Relaxed structures from a DFT study of CHCC(O)CHCCC adsorbed on Ir(211)

They can include metastable forms and reference structures, such as a clean host or a free molecule. Learned potentials proposed many of the starting structures, and made any amorphous part.

A slab (C7H2Ir72O), relaxed in rev-vdW-DF2 with the first 36 atoms held:
82
Lattice="10.5678 0 0 -2.1136 10.3543 0 0 0 25" pbc="T T F"
Ir 9.511 0.863 6
Ir 7.397 2.589 6
Ir 5.284 4.314 6
Ir 3.17 6.04 6
Ir 1.057 7.766 6
Ir -1.057 9.492 6
Ir 3.523 0 6.788
Ir 1.409 1.726 6.788
Ir -0.705 3.451 6.788
Ir 7.75 5.177 6.788
Ir 5.636 6.903 6.788
Ir 3.523 8.629 6.788
Ir 5.988 0.863 7.575
Ir 3.875 2.589 7.575
Ir 1.761 4.314 7.575
Ir -0.352 6.04 7.575
Ir 8.102 7.766 7.575
Ir 5.988 9.492 7.575
Ir 0 0 8.363
Ir 8.454 1.726 8.363
Ir 6.341 3.451 8.363
Ir 4.227 5.177 8.363
Ir 2.114 6.903 8.363
Ir 0 8.629 8.363
Ir 2.466 0.863 9.151
Ir 0.352 2.589 9.151
Ir 8.806 4.314 9.151
Ir 6.693 6.04 9.151
Ir 4.579 7.766 9.151
Ir 2.466 9.492 9.151
Ir 7.045 0 9.938
Ir 4.932 1.726 9.938
Ir 2.818 3.451 9.938
Ir 0.705 5.177 9.938
Ir -1.409 6.903 9.938
Ir 7.045 8.629 9.938
Ir 9.507 0.842 10.715
Ir 7.395 2.559 10.679
Ir 5.271 4.299 10.699
Ir 3.148 6.032 10.699
Ir 1.037 7.753 10.721
Ir -1.064 9.485 10.706
Ir 1.399 1.712 11.468
Ir 9.857 3.419 11.474
Ir 7.734 5.155 11.463
Ir 5.614 6.874 11.481
Ir 3.501 8.615 11.456
Ir 1.388 10.344 11.462
Ir 5.981 0.888 12.262
Ir 3.846 2.588 12.263
Ir 1.776 4.325 12.27
Ir -0.335 6.051 12.272
Ir 8.111 7.771 12.255
Ir 5.996 9.501 12.259
Ir 8.438 1.72 13.106
Ir 6.38 3.428 13.101
Ir 2.112 6.895 13.128
Ir 0.004 0.012 13.15
Ir 4.185 5.207 13.168
Ir 0.003 8.639 13.152
Ir 2.456 0.83 13.786
Ir 8.792 4.323 13.759
Ir 4.549 7.816 13.795
Ir 2.45 9.482 13.78
Ir 0.3 2.538 13.856
Ir 6.68 6.04 13.941
Ir 9.103 6.846 14.503
Ir 6.978 8.573 14.499
Ir 4.866 10.306 14.505
Ir 4.944 1.698 14.567
C 5.525 4.523 14.585
Ir 0.613 5.118 14.565
Ir 2.777 3.419 14.689
C 4.873 3.574 15.469
C 0.138 3.313 15.743
C 1.378 3.839 16.132
H 9.847 3.181 16.41
C 3.888 3.815 16.412
C 1.86 4.223 17.518
C 3.328 4.175 17.573
O 1.092 4.505 18.425
H 3.876 4.41 18.486

A slab (C7H2Ir72O), relaxed in rev-vdW-DF2 with the first 36 atoms held:
82
Lattice="10.5678 0 0 -2.1136 10.3543 0 0 0 25" pbc="T T F"
Ir 9.511 0.863 6
Ir 7.397 2.589 6
Ir 5.284 4.314 6
Ir 3.17 6.04 6
Ir 1.057 7.766 6
Ir -1.057 9.492 6
Ir 3.523 0 6.788
Ir 1.409 1.726 6.788
Ir -0.705 3.451 6.788
Ir 7.75 5.177 6.788
Ir 5.636 6.903 6.788
Ir 3.523 8.629 6.788
Ir 5.988 0.863 7.575
Ir 3.875 2.589 7.575
Ir 1.761 4.314 7.575
Ir -0.352 6.04 7.575
Ir 8.102 7.766 7.575
Ir 5.988 9.492 7.575
Ir 0 0 8.363
Ir 8.454 1.726 8.363
Ir 6.341 3.451 8.363
Ir 4.227 5.177 8.363
Ir 2.114 6.903 8.363
Ir 0 8.629 8.363
Ir 2.466 0.863 9.151
Ir 0.352 2.589 9.151
Ir 8.806 4.314 9.151
Ir 6.693 6.04 9.151
Ir 4.579 7.766 9.151
Ir 2.466 9.492 9.151
Ir 7.045 0 9.938
Ir 4.932 1.726 9.938
Ir 2.818 3.451 9.938
Ir 0.705 5.177 9.938
Ir -1.409 6.903 9.938
Ir 7.045 8.629 9.938
Ir 9.489 0.852 10.7
Ir 7.359 2.577 10.687
Ir 5.273 4.314 10.702
Ir 3.171 6.028 10.701
Ir 1.052 7.737 10.701
Ir -1.074 9.482 10.698
Ir 1.391 1.705 11.491
Ir 9.841 3.415 11.487
Ir 7.734 5.158 11.466
Ir 5.622 6.883 11.472
Ir 3.503 8.583 11.488
Ir 1.376 10.325 11.488
Ir 5.974 0.861 12.245
Ir -0.336 6.026 12.227
Ir 8.107 7.76 12.245
Ir 3.859 2.581 12.254
Ir 1.773 4.308 12.261
Ir 5.994 9.481 12.259
Ir 8.418 1.813 13.097
Ir 6.325 3.482 13.109
Ir 4.228 5.172 13.113
Ir 0.046 8.59 13.128
Ir -2.057 10.324 13.09
Ir 2.163 6.913 13.263
Ir 8.775 4.351 13.807
Ir 6.678 6.049 13.808
Ir 4.635 7.783 13.829
Ir 2.499 9.512 13.78
Ir 2.483 0.81 13.943
Ir 0.341 2.556 13.944
Ir 4.905 1.685 14.506
Ir 2.794 3.374 14.507
Ir 0.647 5.102 14.488
Ir 9.127 6.837 14.496
Ir 7.135 8.604 14.575
Ir 4.911 10.337 14.571
C 8.609 1 14.902
C 10.015 1.033 15.036
C 0.241 7.912 15.117
C 1.326 6.939 15.189
C -1.973 10.123 15.213
C -0.589 10.246 15.734
H 1.988 6.954 16.067
C 0.158 9.014 16.136
H 1.597 0.647 16.53
O 0.72 8.916 17.217

A slab (C7H2Ir72O), relaxed in rev-vdW-DF2 with the first 36 atoms held:
82
Lattice="10.5678 0 0 -2.1136 10.3543 0 0 0 25" pbc="T T F"
Ir 9.511 0.863 6
Ir 7.397 2.589 6
Ir 5.284 4.314 6
Ir 3.17 6.04 6
Ir 1.057 7.766 6
Ir -1.057 9.492 6
Ir 3.523 0 6.788
Ir 1.409 1.726 6.788
Ir -0.705 3.451 6.788
Ir 7.75 5.177 6.788
Ir 5.636 6.903 6.788
Ir 3.523 8.629 6.788
Ir 5.988 0.863 7.575
Ir 3.875 2.589 7.575
Ir 1.761 4.314 7.575
Ir -0.352 6.04 7.575
Ir 8.102 7.766 7.575
Ir 5.988 9.492 7.575
Ir 0 0 8.363
Ir 8.454 1.726 8.363
Ir 6.341 3.451 8.363
Ir 4.227 5.177 8.363
Ir 2.114 6.903 8.363
Ir 0 8.629 8.363
Ir 2.466 0.863 9.151
Ir 0.352 2.589 9.151
Ir 8.806 4.314 9.151
Ir 6.693 6.04 9.151
Ir 4.579 7.766 9.151
Ir 2.466 9.492 9.151
Ir 7.045 0 9.938
Ir 4.932 1.726 9.938
Ir 2.818 3.451 9.938
Ir 0.705 5.177 9.938
Ir -1.409 6.903 9.938
Ir 7.045 8.629 9.938
Ir 9.501 0.839 10.717
Ir 7.386 2.563 10.691
Ir 5.267 4.302 10.7
Ir 3.14 6.03 10.683
Ir 1.033 7.752 10.716
Ir -1.065 9.483 10.703
Ir 1.395 1.705 11.467
Ir 9.849 3.426 11.467
Ir 7.723 5.158 11.48
Ir 5.621 6.88 11.472
Ir 3.504 8.608 11.457
Ir 1.391 10.335 11.454
Ir 3.873 2.579 12.245
Ir 6.014 0.869 12.28
Ir 1.788 4.314 12.273
Ir -0.353 6.057 12.267
Ir 8.102 7.782 12.265
Ir 6.014 9.486 12.271
Ir 0.008 0.007 13.146
Ir 8.46 1.734 13.094
Ir 6.38 3.442 13.127
Ir 4.184 5.211 13.131
Ir 2.114 6.901 13.116
Ir -0.01 8.638 13.14
Ir 2.439 0.849 13.788
Ir 0.355 2.583 13.788
Ir 8.858 4.303 13.8
Ir 4.53 7.775 13.784
Ir 2.436 9.472 13.764
Ir 6.674 6.023 13.937
Ir 0.671 5.111 14.51
Ir 9.101 6.829 14.502
Ir 4.844 10.295 14.534
Ir 4.897 1.619 14.558
Ir 2.821 3.437 14.598
C 5.426 4.57 14.6
Ir 6.998 8.59 14.602
C 4.756 3.614 15.467
C 5.502 2.627 16.185
C 6.251 9.568 16.228
C 7.694 0.421 16.263
H 6.252 8.91 17.116
C 6.407 2.476 17.175
C 7.383 1.388 17.36
H 6.461 3.238 17.96
O 8.027 1.277 18.406

A slab (C7H2Ir72O), relaxed in rev-vdW-DF2 with the first 36 atoms held:
82
Lattice="10.5678 0 0 -2.1136 10.3543 0 0 0 25" pbc="T T F"
Ir 9.511 0.863 6
Ir 7.397 2.589 6
Ir 5.284 4.314 6
Ir 3.17 6.04 6
Ir 1.057 7.766 6
Ir -1.057 9.492 6
Ir 3.523 0 6.788
Ir 1.409 1.726 6.788
Ir -0.705 3.451 6.788
Ir 7.75 5.177 6.788
Ir 5.636 6.903 6.788
Ir 3.523 8.629 6.788
Ir 5.988 0.863 7.575
Ir 3.875 2.589 7.575
Ir 1.761 4.314 7.575
Ir -0.352 6.04 7.575
Ir 8.102 7.766 7.575
Ir 5.988 9.492 7.575
Ir 0 0 8.363
Ir 8.454 1.726 8.363
Ir 6.341 3.451 8.363
Ir 4.227 5.177 8.363
Ir 2.114 6.903 8.363
Ir 0 8.629 8.363
Ir 2.466 0.863 9.151
Ir 0.352 2.589 9.151
Ir 8.806 4.314 9.151
Ir 6.693 6.04 9.151
Ir 4.579 7.766 9.151
Ir 2.466 9.492 9.151
Ir 7.045 0 9.938
Ir 4.932 1.726 9.938
Ir 2.818 3.451 9.938
Ir 0.705 5.177 9.938
Ir -1.409 6.903 9.938
Ir 7.045 8.629 9.938
Ir 9.493 0.844 10.716
Ir 7.383 2.565 10.71
Ir 5.281 4.31 10.693
Ir 3.15 6.021 10.71
Ir 1.041 7.744 10.716
Ir -1.071 9.474 10.729
Ir 9.847 3.424 11.447
Ir 3.498 8.607 11.447
Ir 1.392 1.698 11.465
Ir 7.737 5.155 11.46
Ir 5.617 6.886 11.46
Ir 1.385 10.333 11.465
Ir 3.89 2.607 12.237
Ir 5.97 0.882 12.279
Ir 1.784 4.301 12.279
Ir -0.354 6.05 12.275
Ir 8.096 7.759 12.251
Ir 5.998 9.492 12.275
Ir 8.457 1.7 13.118
Ir 6.357 3.462 13.099
Ir 4.234 5.195 13.1
Ir 2.087 6.9 13.118
Ir 0.014 0.012 13.247
Ir 0.009 8.645 13.247
Ir 2.511 0.919 13.813
Ir 0.295 2.602 13.77
Ir 8.785 4.253 13.767
Ir 6.652 5.99 13.762
Ir 4.523 7.733 13.767
Ir 2.49 9.439 13.77
Ir 0.653 5.084 14.503
Ir 4.851 10.286 14.503
Ir 4.978 1.731 14.599
Ir 2.813 3.497 14.599
Ir 9.144 6.736 14.576
Ir 6.884 8.581 14.576
C -1.064 9.482 14.924
C 8.65 8.438 15.367
C 1.862 0.123 15.544
C 4.458 3.307 15.895
C 3.614 2.267 16.133
H 5.07 4.054 16.395
C 2.093 0.403 16.85
C 2.979 1.485 17.241
H -0.492 10.179 17.65
O 3.246 1.804 18.395

A slab (C7H2Ir72O), relaxed in rev-vdW-DF2 with the first 36 atoms held:
82
Lattice="10.5678 0 0 -2.1136 10.3543 0 0 0 25" pbc="T T F"
Ir 9.511 0.863 6
Ir 7.397 2.589 6
Ir 5.284 4.314 6
Ir 3.17 6.04 6
Ir 1.057 7.766 6
Ir -1.057 9.492 6
Ir 3.523 0 6.788
Ir 1.409 1.726 6.788
Ir -0.705 3.451 6.788
Ir 7.75 5.177 6.788
Ir 5.636 6.903 6.788
Ir 3.523 8.629 6.788
Ir 5.988 0.863 7.575
Ir 3.875 2.589 7.575
Ir 1.761 4.314 7.575
Ir -0.352 6.04 7.575
Ir 8.102 7.766 7.575
Ir 5.988 9.492 7.575
Ir 0 0 8.363
Ir 8.454 1.726 8.363
Ir 6.341 3.451 8.363
Ir 4.227 5.177 8.363
Ir 2.114 6.903 8.363
Ir 0 8.629 8.363
Ir 2.466 0.863 9.151
Ir 0.352 2.589 9.151
Ir 8.806 4.314 9.151
Ir 6.693 6.04 9.151
Ir 4.579 7.766 9.151
Ir 2.466 9.492 9.151
Ir 7.045 0 9.938
Ir 4.932 1.726 9.938
Ir 2.818 3.451 9.938
Ir 0.705 5.177 9.938
Ir -1.409 6.903 9.938
Ir 7.045 8.629 9.938
Ir 9.489 0.849 10.69
Ir 7.381 2.573 10.702
Ir 5.275 4.303 10.712
Ir 3.161 6.033 10.706
Ir 1.047 7.746 10.704
Ir -1.072 9.47 10.708
Ir 1.4 1.71 11.46
Ir 9.851 3.413 11.485
Ir 7.719 5.151 11.475
Ir 5.594 6.863 11.486
Ir 3.502 8.605 11.466
Ir 1.375 10.342 11.498
Ir 5.983 0.85 12.233
Ir 3.866 2.595 12.232
Ir -0.331 6.045 12.248
Ir 5.976 9.487 12.248
Ir 1.815 4.327 12.259
Ir 8.098 7.766 12.262
Ir 8.424 10.346 13.031
Ir 2.152 6.884 13.132
Ir 0.017 8.589 13.086
Ir 8.46 1.78 13.156
Ir 6.388 3.459 13.165
Ir 4.316 5.183 13.368
Ir 8.849 4.37 13.806
Ir 6.747 6.108 13.813
Ir 4.58 7.792 13.817
Ir 2.426 9.43 13.792
Ir 0.358 2.663 13.887
Ir 2.368 0.799 13.957
Ir 4.779 1.574 14.445
Ir 2.84 3.42 14.541
Ir 0.677 5.165 14.502
Ir 9.156 6.882 14.511
Ir 7.048 8.659 14.566
Ir 4.81 10.308 14.577
C 0.515 0.884 14.854
C 9.809 0.249 15.125
C 8.602 1.132 15.092
C 5.783 3.222 15.14
C 4.687 4.209 15.25
C 7.587 1.463 16.055
C 6.791 2.799 16.19
H 4.625 4.836 16.153
H 7.715 1.038 17.06
O 6.91 3.406 17.24
